Relaxed crystal structures

Fe3Rh4Ge (Im-3m), relaxed in r2SCAN:
{"group": "Im-3m", "cell": {"a": 5.975}, "sites": [["Ge", "2a", 0, 0, 0], ["Fe", "6b", 0, 0.5, 0.5], ["Rh", "8c", 0.25, 0.25, 0.25]]}

LaMnFeGe2 (I-4m2), relaxed in r2SCAN:
{"group": "I-4m2", "cell": {"a": 4.169, "c": 10.887}, "sites": [["La", "2a", 0, 0, 0], ["Mn", "2c", 0, 0.5, 0.25], ["Fe", "2d", 0, 0.5, 0.75], ["Ge", "4e", 0, 0, 0.3784]]}
